Relaxed crystal structures

SrFe4Si2P2 (C2/m), relaxed in r2SCAN:
{"group": "C2/m", "cell": {"a": 7.082, "b": 3.822, "c": 10.608, "beta": 95.67}, "sites": [["Sr", "2a", 0, 0, 0], ["Fe", "4i", 0.2486, 0, 0.6017], ["Fe", "4i", 0.3903, 0, 0.277], ["Si", "4i", 0.076, 0, 0.4034], ["P", "4i", 0.2988, 0, 0.812]]}

SrFe4Si2P2 (I4/mmm), relaxed in r2SCAN:
{"group": "I4/mmm", "cell": {"a": 3.85, "c": 16.772}, "sites": [["Sr", "2a", 0, 0, 0], ["Fe", "8g", 0, 0.5, 0.1665], ["Si", "4e", 0, 0, 0.2423], ["P", "4e", 0, 0, 0.4001]]}

SrFe4Si2P2 (P4/nmm), relaxed in r2SCAN:
{"group": "P4/nmm", "origin": 1, "cell": {"a": 3.847, "c": 69.268}, "sites": [["Fe", "2a", 0, 0, 0], ["Fe", "2b", 0, 0, 0.5], ["Fe", "4f", 0, 0, 0.0393], ["Fe", "4f", 0, 0, 0.0786], ["Fe", "4f", 0, 0, 0.1179], ["Fe", "4f", 0, 0, 0.1573], ["Fe", "4f", 0, 0, 0.2408], ["Fe", "4f", 0, 0, 0.327], ["Fe", "4f", 0, 0, 0.4134], ["Si", "2c", 0, 0.5, 0.0197], ["Si", "2c", 0, 0.5, 0.9803], ["Si", "2c", 0, 0.5, 0.0592], ["Si", "2c", 0, 0.5, 0.9408], ["Si", "2c", 0, 0.5, 0.0986], ["Si", "2c", 0, 0.5, 0.9011], ["Si", "2c", 0, 0.5, 0.1375], ["Si", "2c", 0, 0.5, 0.8608], ["P", "2c", 0, 0.5, 0.1739], ["P", "2c", 0, 0.5, 0.223], ["P", "2c", 0, 0.5, 0.3449], ["P", "2c", 0, 0.5, 0.3955], ["P", "2c", 0, 0.5, 0.7414], ["P", "2c", 0, 0.5, 0.6909], ["P", "2c", 0, 0.5, 0.5687], ["P", "2c", 0, 0.5, 0.5179], ["Sr", "2c", 0, 0.5, 0.802], ["Sr", "2c", 0, 0.5, 0.6298], ["Sr", "2c", 0, 0.5, 0.2838], ["Sr", "2c", 0, 0.5, 0.4567]]}

SrFe4Si2P2 (P4/nmm), relaxed in r2SCAN:
{"group": "P4/nmm", "origin": 1, "cell": {"a": 3.835, "c": 72.436}, "sites": [["Fe", "2b", 0, 0, 0.5], ["Fe", "4f", 0, 0, 0.0191], ["Fe", "4f", 0, 0, 0.0886], ["Fe", "4f", 0, 0, 0.1266], ["Fe", "4f", 0, 0, 0.1682], ["Fe", "4f", 0, 0, 0.2513], ["Fe", "4f", 0, 0, 0.3342], ["Fe", "4f", 0, 0, 0.4171], ["Fe", "2c", 0, 0.5, 0.1474], ["Si", "2c", 0, 0.5, 0], ["Si", "2c", 0, 0.5, 0.0379], ["Si", "2c", 0, 0.5, 0.9621], ["Si", "2c", 0, 0.5, 0.0704], ["Si", "2c", 0, 0.5, 0.9296], ["Si", "2c", 0, 0.5, 0.1087], ["Si", "2c", 0, 0.5, 0.8917], ["Si", "2c", 0, 0.5, 0.8533], ["P", "2c", 0, 0.5, 0.1856], ["P", "2c", 0, 0.5, 0.2341], ["P", "2c", 0, 0.5, 0.3513], ["P", "2c", 0, 0.5, 0.3999], ["P", "2c", 0, 0.5, 0.7316], ["P", "2c", 0, 0.5, 0.683], ["P", "2c", 0, 0.5, 0.5657], ["P", "2c", 0, 0.5, 0.5172], ["Sr", "2c", 0, 0.5, 0.7898], ["Sr", "2c", 0, 0.5, 0.6244], ["Sr", "2c", 0, 0.5, 0.2928], ["Sr", "2c", 0, 0.5, 0.4585]]}

SrFe4Si2P2 (P4/mmm), relaxed in r2SCAN:
{"group": "P4/mmm", "cell": {"a": 3.844, "c": 63.323}, "sites": [["Fe", "4i", 0, 0.5, 0.0396], ["Fe", "4i", 0, 0.5, 0.0828], ["Fe", "4i", 0, 0.5, 0.1258], ["Fe", "4i", 0, 0.5, 0.1674], ["Fe", "4i", 0, 0.5, 0.2632], ["Fe", "4i", 0, 0.5, 0.358], ["Fe", "4i", 0, 0.5, 0.4526], ["Si", "2g", 0, 0, 0.0186], ["Si", "2h", 0.5, 0.5, 0.0186], ["Si", "2g", 0, 0, 0.0621], ["Si", "2h", 0.5, 0.5, 0.062], ["Si", "2g", 0, 0, 0.1063], ["Si", "2h", 0.5, 0.5, 0.1047], ["Si", "2h", 0.5, 0.5, 0.1452], ["P", "2g", 0, 0, 0.188], ["P", "2g", 0, 0, 0.2436], ["P", "2h", 0.5, 0.5, 0.2828], ["P", "2h", 0.5, 0.5, 0.3385], ["P", "2g", 0, 0, 0.3776], ["P", "2g", 0, 0, 0.433], ["P", "2h", 0.5, 0.5, 0.4722], ["Sr", "2h", 0.5, 0.5, 0.2158], ["Sr", "2g", 0, 0, 0.3106], ["Sr", "2h", 0.5, 0.5, 0.4053], ["Sr", "1b", 0, 0, 0.5]]}

SrFe4Si2P2 (I4/mmm), relaxed in r2SCAN:
{"group": "I4/mmm", "cell": {"a": 3.939, "c": 15.934}, "sites": [["Sr", "2a", 0, 0, 0], ["Fe", "8g", 0, 0.5, 0.1683], ["P", "4e", 0, 0, 0.2362], ["Si", "4e", 0, 0, 0.4146]]}

FeSi (P4/mmm), relaxed in r2SCAN:
{"group": "P4/mmm", "cell": {"a": 3.848, "c": 13.358}, "sites": [["Fe", "1a", 0, 0, 0], ["Si", "1c", 0.5, 0.5, 0], ["Fe", "4i", 0, 0.5, 0.1073], ["Si", "2g", 0, 0, 0.2048], ["Si", "2h", 0.5, 0.5, 0.2069], ["Fe", "4i", 0, 0.5, 0.3125], ["Si", "2g", 0, 0, 0.4119], ["Si", "2h", 0.5, 0.5, 0.412]]}

SrFe4Si2P2 (I4/mmm), relaxed in r2SCAN:
{"group": "I4/mmm", "cell": {"a": 3.84, "c": 51.397}, "sites": [["Sr", "2a", 0, 0, 0], ["Sr", "4e", 0, 0, 0.3843], ["Fe", "8g", 0, 0.5, 0.0581], ["Fe", "8g", 0, 0.5, 0.1706], ["Fe", "8g", 0, 0.5, 0.2237], ["Si", "4e", 0, 0, 0.1976], ["Si", "4e", 0, 0, 0.2503], ["Si", "4e", 0, 0, 0.3049], ["P", "4e", 0, 0, 0.0821], ["P", "4e", 0, 0, 0.1484], ["P", "4e", 0, 0, 0.4658]]}
